Relaxed surfaces of Ba3PtSe (P3m1)

Miller indices refer to the conventional cell with roughly a = 4.6 Å, c = 11.4 Å. A slab's termination, or an adsorbate's site, needn't be the most stable one. Unless it was free, the lattice is the bulk crystal's, which may come from another functional.

A (0001) slab (Ba3PtSe, net moment 0.6 μB), relaxed in r2SCAN+rVV10 with the first atom held:
5
Lattice="4.5898 0 0 -2.2949 3.9749 0 0 0 23.1099" pbc="T T F"
Ba 0 2.65 11.326
Ba 0 0 7.944
Pt 2.295 1.325 9.525
Se 0 0 13.499
Ba 2.295 1.325 15.216
